Relaxed point defects in BaAgP (P63/mmc)

Each is one defect in a periodic cell, named by the atoms that it adds and removes. Nearby atoms may have rearranged, and its site needn't be the most stable one. Unless it was free, the lattice is the bulk crystal's, which may come from another functional.

One Ag vacancy (Ag19Ba20P20), relaxed in r2SCAN+rVV10:
59
Lattice="-6.7235 -3.8818 8.8662 -11.2058 3.8818 0 -26.8938 0 -8.8662" pbc="T T T"
Ba -26.894 0.086 -8.76
P -29.215 1.237 -6.651
P -33.629 1.267 -6.652
P -24.574 1.246 -6.647
Ag -35.839 2.566 -6.649
Ag -31.399 2.572 -6.648
Ba -17.842 -0.056 -4.539
Ba -26.897 0.087 -4.53
Ba -35.86 0.01 -4.417
Ba -31.383 -0.011 -4.422
Ba -22.396 -0.012 -4.437
Ag -20.153 1.278 -2.253
Ag -31.377 -2.589 -2.192
P -33.617 -1.298 -2.197
P -29.129 -1.295 -2.21
P -24.648 -1.292 -2.213
P -20.161 -1.304 -2.21
Ag -38.08 1.309 -2.211
Ag -33.617 1.292 -2.195
Ag -29.156 1.274 -2.204
Ag -24.654 1.296 -2.239
Ag -15.69 1.289 -2.241
Ag -11.231 1.304 -2.223
P -26.897 2.581 -2.226
P -22.411 2.594 -2.235
P -17.927 2.58 -2.237
Ba -40.32 -0.004 0.005
Ba -26.891 -0.006 -0.009
Ba -22.406 0.017 -0.005
Ba -17.934 -0.009 -0.016
Ba -13.449 0.006 -0.016
Ba -8.973 0.003 -0.015
Ba -4.492 -0.013 -0.001
Ba -35.776 -0.043 0.106
Ba -31.452 -0.049 0.111
P -26.858 -2.592 2.22
P -17.933 -2.592 2.213
P -22.401 -2.49 2.215
Ag -29.094 -1.309 2.218
Ag -24.642 -1.256 2.219
Ag -20.153 -1.256 2.216
Ag -15.695 -1.3 2.217
Ag -11.203 -1.283 2.218
Ag -6.718 -1.3 2.218
P -24.663 1.322 2.214
P -20.162 1.321 2.217
P -15.709 1.267 2.216
P -11.213 1.298 2.216
Ag -13.475 2.558 2.218
Ba -31.45 -0.047 4.325
Ba -26.898 -0.002 4.434
Ba -22.407 0.015 4.431
Ba -17.934 -0.006 4.448
Ba -13.445 0.012 4.446
Ag -13.449 -2.585 6.647
Ag -8.967 -2.588 6.67
P -20.171 -1.295 6.65
P -15.696 -1.292 6.659
P -11.194 -1.284 6.659
